Relaxed structures: Pm-3m FeCo(110) on Fm-3m NaBr(100)

3 cells of FeCo(110) on 2 of NaBr(100), with [1-10] along [011]; the film is strained by +4.1% and −1.8% in the plane and −1.3% along its normal. The learned potential PET-MAD placed the film on the substrate, for up to three pairs of terminations. DFT then relaxed up to 6 Å on each side of the interface, with the rest of the substrate held and the rest of the film rigid, and the same atoms of each slab alone.

The interface (14 Br, 18 Co, 18 Fe and 14 Na atoms), relaxed in r2SCAN+rVV10:
64
Lattice="4.165 0 0 0 8.3299 0 0 0 44.8" pbc="T T F"
Br 2.084 2.077 7.217
Br 2.084 6.242 7.217
Na 0.003 4.162 7.346
Na 0.003 8.327 7.346
Na 2.091 2.085 10.208
Br 0 4.162 10.245
Na 2.091 6.25 10.208
Br 0 8.327 10.245
Na 0 0 13.178
Br 2.083 2.083 13.178
Na 0 4.165 13.178
Br 2.083 6.247 13.178
Br 0 0 16.123
Na 2.083 2.083 16.123
Br 0 4.165 16.123
Na 2.083 6.247 16.123
Na 0 0 19.068
Br 2.083 2.083 19.068
Na 0 4.165 19.068
Br 2.083 6.247 19.068
Br 0.011 0.009 22.007
Na 2.093 2.083 21.997
Br 0.011 4.166 22.016
Na 2.093 6.257 21.986
Br 2.106 6.27 24.911
Br 2.111 2.085 24.966
Na 0.019 4.184 25.007
Na 0.017 8.328 24.995
Fe 2.028 1.286 27.697
Fe 2.028 6.873 27.683
Fe 2.024 4.096 27.829
Co 4.119 2.694 27.907
Co 4.115 5.479 27.916
Co 4.112 8.249 27.934
Fe 4.108 1.312 29.783
Co 2.023 2.691 29.78
Fe 4.106 4.091 29.782
Co 2.025 5.485 29.784
Fe 4.109 6.864 29.785
Co 2.026 8.252 29.769
Fe 2.022 1.308 31.767
Co 4.105 2.7 31.796
Fe 2.022 4.088 31.768
Co 4.105 5.477 31.797
Fe 2.022 6.87 31.768
Co 4.105 8.254 31.799
Fe 4.11 1.313 33.769
Co 2.027 2.701 33.769
Fe 4.11 4.089 33.769
Co 2.027 5.478 33.769
Fe 4.11 6.866 33.769
Co 2.027 8.254 33.769
Fe 2.027 1.313 35.743
Co 4.11 2.701 35.743
Fe 2.027 4.089 35.743
Co 4.11 5.478 35.743
Fe 2.027 6.866 35.743
Co 4.11 8.254 35.743
Fe 4.11 1.313 37.717
Co 2.027 2.701 37.717
Fe 4.11 4.089 37.717
Co 2.027 5.478 37.717
Fe 4.11 6.866 37.717
Co 2.027 8.254 37.717

The strained slab of Pm-3m FeCo(110) alone (18 Co and 18 Fe atoms), relaxed in r2SCAN+rVV10:
36
Lattice="4.165 0 0 0 8.3299 0 0 0 23.04" pbc="T T F"
Fe 2.057 1.316 6.533
Fe 2.057 4.093 6.533
Fe 2.057 6.87 6.533
Co 4.14 2.705 6.62
Co 4.14 5.481 6.62
Co 4.14 8.258 6.62
Fe 4.142 1.316 8.503
Co 2.06 2.705 8.527
Fe 4.142 4.093 8.503
Co 2.06 5.481 8.527
Fe 4.142 6.87 8.503
Co 2.06 8.258 8.527
Fe 2.055 1.316 10.515
Co 4.138 2.705 10.525
Fe 2.055 4.093 10.515
Co 4.138 5.481 10.525
Fe 2.055 6.87 10.515
Co 4.138 8.258 10.525
Fe 4.139 1.316 12.507
Co 2.057 2.705 12.507
Fe 4.139 4.093 12.507
Co 2.057 5.481 12.507
Fe 4.139 6.87 12.507
Co 2.057 8.258 12.507
Fe 2.057 1.316 14.481
Co 4.139 2.705 14.481
Fe 2.057 4.093 14.481
Co 4.139 5.481 14.481
Fe 2.057 6.87 14.481
Co 4.139 8.258 14.481
Fe 4.139 1.316 16.455
Co 2.057 2.705 16.455
Fe 4.139 4.093 16.455
Co 2.057 5.481 16.455
Fe 4.139 6.87 16.455
Co 2.057 8.258 16.455
